Relaxed structures: P63/mmc Mg(0001) on P63/mmc GaSe(0001)

13 cells of Mg(0001) on 9 of GaSe(0001), with [52-70] along [11-20]; the film is strained by −0.5% and −0.5% in the plane and +0.4% along its normal. The learned potential PET-MAD placed the film on the substrate, for up to three pairs of terminations. DFT then relaxed up to 6 Å on each side of the interface, with the rest of the substrate held and the rest of the film rigid, and the same atoms of each slab alone.

The interface (Ga54Mg65Se54), relaxed in r2SCAN+rVV10:
173
Lattice="11.2725 0 0 -5.6362 9.7623 0 0 0 48" pbc="T T F"
Se -0.001 2.173 6.802
Se 3.757 2.173 6.802
Se 7.514 2.173 6.802
Se -1.88 5.427 6.802
Se 1.878 5.427 6.802
Se 5.635 5.427 6.802
Se -3.759 8.681 6.802
Se -0.001 8.681 6.802
Se 3.756 8.681 6.802
Ga 1.877 1.087 7.965
Ga 5.634 1.087 7.965
Ga 9.392 1.087 7.965
Ga -0.002 4.341 7.965
Ga 3.755 4.341 7.965
Ga 7.513 4.341 7.965
Ga -1.881 7.596 7.965
Ga 1.877 7.596 7.965
Ga 5.634 7.596 7.965
Ga 1.88 1.085 10.406
Ga 5.637 1.085 10.406
Ga 9.395 1.085 10.406
Ga 0.001 4.339 10.406
Ga 3.759 4.339 10.406
Ga 7.516 4.339 10.406
Ga -1.878 7.593 10.406
Ga 1.88 7.593 10.406
Ga 5.637 7.593 10.406
Se 0 2.169 11.568
Se 3.758 2.169 11.568
Se 7.515 2.169 11.568
Se -1.879 5.423 11.568
Se 1.879 5.423 11.568
Se 5.636 5.423 11.568
Se -3.757 8.678 11.568
Se 0 8.678 11.568
Se 3.758 8.678 11.568
Se 1.879 1.085 14.827
Se 5.636 1.085 14.827
Se 9.394 1.085 14.827
Se 0 4.339 14.827
Se 3.758 4.339 14.827
Se 7.515 4.339 14.827
Se -1.879 7.593 14.827
Se 1.879 7.593 14.827
Se 5.636 7.593 14.827
Ga 0 2.169 15.987
Ga 3.758 2.169 15.987
Ga 7.515 2.169 15.987
Ga -1.879 5.423 15.987
Ga 1.879 5.423 15.987
Ga 5.636 5.423 15.987
Ga -3.757 8.678 15.987
Ga 0 8.678 15.987
Ga 3.758 8.678 15.987
Ga 0 2.169 18.42
Ga 3.758 2.169 18.42
Ga 7.515 2.169 18.42
Ga -1.879 5.423 18.42
Ga 1.879 5.423 18.42
Ga 5.636 5.423 18.42
Ga -3.757 8.678 18.42
Ga 0 8.678 18.42
Ga 3.758 8.678 18.42
Se 1.879 1.085 19.579
Se 5.636 1.085 19.579
Se 9.394 1.085 19.579
Se 0 4.339 19.579
Se 3.758 4.339 19.579
Se 7.515 4.339 19.579
Se -1.879 7.593 19.579
Se 1.879 7.593 19.579
Se 5.636 7.593 19.579
Se 0 2.169 22.839
Se 3.758 2.169 22.839
Se 7.515 2.169 22.839
Se -1.879 5.423 22.839
Se 1.879 5.423 22.839
Se 5.636 5.423 22.839
Se -3.757 8.678 22.839
Se 0 8.678 22.839
Se 3.758 8.678 22.839
Ga 1.878 1.084 23.988
Ga 5.634 1.087 23.989
Ga 9.393 1.082 23.989
Ga 0 4.337 23.991
Ga 3.759 4.34 23.991
Ga 7.517 4.34 23.989
Ga -1.88 7.594 23.988
Ga 1.877 7.594 23.991
Ga 5.637 7.593 23.988
Ga 1.875 1.081 26.412
Ga 5.634 1.085 26.413
Ga 9.394 1.066 26.414
Ga 0.008 4.33 26.419
Ga 3.76 4.335 26.418
Ga 7.529 4.334 26.413
Ga -1.868 7.589 26.412
Ga 1.878 7.58 26.418
Ga 5.641 7.577 26.412
Se -0.006 2.152 27.588
Se 3.749 2.167 27.587
Se 7.519 2.163 27.578
Se -1.866 5.426 27.588
Se 1.882 5.415 27.593
Se 5.652 5.414 27.588
Se -3.754 8.672 27.584
Se -0.001 8.683 27.587
Se 3.762 8.655 27.587
Mg -3.79 8.683 30.708
Mg -0.318 1.192 30.84
Mg 6.595 5.675 30.834
Mg -1.631 6.407 30.838
Mg 4.428 7.953 30.833
Mg -0.743 9.422 30.845
Mg 7.91 0.433 30.938
Mg 2.738 1.93 30.852
Mg 5.755 2.675 30.944
Mg 8.775 3.422 30.939
Mg 0.551 4.177 30.936
Mg 3.578 4.937 30.931
Mg 1.405 7.18 30.929
Mg 1.415 0.653 33.493
Mg 4.442 1.409 33.529
Mg -0.753 2.904 33.54
Mg 2.283 3.659 33.536
Mg 5.318 4.422 33.538
Mg -2.927 5.171 33.527
Mg 0.102 5.916 33.536
Mg 3.146 6.673 33.533
Mg 6.183 7.424 33.489
Mg -2.066 8.171 33.493
Mg 0.966 8.922 33.538
Mg 4.017 9.669 33.525
Mg 7.481 2.162 33.557
Mg 7.916 0.416 36.149
Mg -0.321 1.167 36.149
Mg 2.713 1.918 36.149
Mg 5.748 2.669 36.149
Mg 8.783 3.42 36.149
Mg 0.546 4.171 36.149
Mg 3.581 4.922 36.149
Mg 6.615 5.673 36.149
Mg -1.622 6.424 36.149
Mg 1.413 7.175 36.149
Mg 4.448 7.926 36.149
Mg -3.79 8.677 36.149
Mg -0.755 9.428 36.149
Mg 1.415 0.666 38.752
Mg 4.45 1.417 38.752
Mg 7.485 2.168 38.752
Mg -0.753 2.919 38.752
Mg 2.282 3.669 38.752
Mg 5.317 4.42 38.752
Mg -2.921 5.171 38.752
Mg 0.114 5.922 38.752
Mg 3.149 6.673 38.752
Mg 6.184 7.424 38.752
Mg -2.054 8.175 38.752
Mg 0.981 8.926 38.752
Mg 4.016 9.677 38.752
Mg 7.917 0.416 41.375
Mg -0.321 1.167 41.375
Mg 2.714 1.918 41.375
Mg 5.749 2.669 41.375
Mg 8.784 3.419 41.375
Mg 0.546 4.17 41.375
Mg 3.581 4.921 41.375
Mg 6.616 5.672 41.375
Mg -1.622 6.423 41.375
Mg 1.413 7.174 41.375
Mg 4.448 7.925 41.375
Mg -3.789 8.676 41.375
Mg -0.755 9.427 41.375

The strained slab of P63/mmc Mg(0001) alone (Mg65), relaxed in r2SCAN+rVV10:
65
Lattice="11.2725 0 0 -5.6362 9.7623 0 0 0 24" pbc="T T F"
Mg 7.911 0.417 6.781
Mg -0.326 1.165 6.777
Mg 2.708 1.917 6.777
Mg 5.744 2.67 6.781
Mg 8.78 3.42 6.78
Mg 0.541 4.171 6.78
Mg 3.577 4.922 6.781
Mg 6.615 5.675 6.777
Mg -1.626 6.426 6.778
Mg 1.408 7.176 6.782
Mg 4.444 7.925 6.777
Mg -3.794 8.678 6.779
Mg -0.761 9.429 6.777
Mg 1.412 0.668 9.399
Mg 4.446 1.42 9.401
Mg 7.482 2.171 9.405
Mg -0.756 2.92 9.402
Mg 2.279 3.672 9.401
Mg 5.315 4.425 9.402
Mg -2.923 5.175 9.401
Mg 0.11 5.925 9.401
Mg 3.146 6.678 9.401
Mg 6.182 7.428 9.399
Mg -2.057 8.178 9.4
Mg 0.976 8.93 9.402
Mg 4.013 9.679 9.401
Mg 7.914 0.418 11.997
Mg -0.323 1.169 11.997
Mg 2.712 1.919 11.997
Mg 5.747 2.67 11.997
Mg 8.782 3.421 11.997
Mg 0.544 4.172 11.997
Mg 3.579 4.923 11.997
Mg 6.614 5.674 11.997
Mg -1.624 6.425 11.997
Mg 1.411 7.176 11.997
Mg 4.446 7.927 11.997
Mg -3.792 8.678 11.997
Mg -0.757 9.429 11.997
Mg 1.413 0.667 14.6
Mg 4.448 1.418 14.6
Mg 7.483 2.169 14.6
Mg -0.755 2.92 14.6
Mg 2.28 3.671 14.6
Mg 5.315 4.422 14.6
Mg -2.923 5.173 14.6
Mg 0.112 5.924 14.6
Mg 3.147 6.675 14.6
Mg 6.182 7.426 14.6
Mg -2.056 8.177 14.6
Mg 0.979 8.927 14.6
Mg 4.014 9.678 14.6
Mg 7.915 0.417 17.224
Mg -0.323 1.168 17.224
Mg 2.712 1.919 17.224
Mg 5.747 2.67 17.224
Mg 8.782 3.421 17.224
Mg 0.544 4.172 17.224
Mg 3.579 4.923 17.224
Mg 6.614 5.674 17.224
Mg -1.623 6.425 17.224
Mg 1.411 7.176 17.224
Mg 4.446 7.927 17.224
Mg -3.791 8.678 17.224
Mg -0.756 9.428 17.224
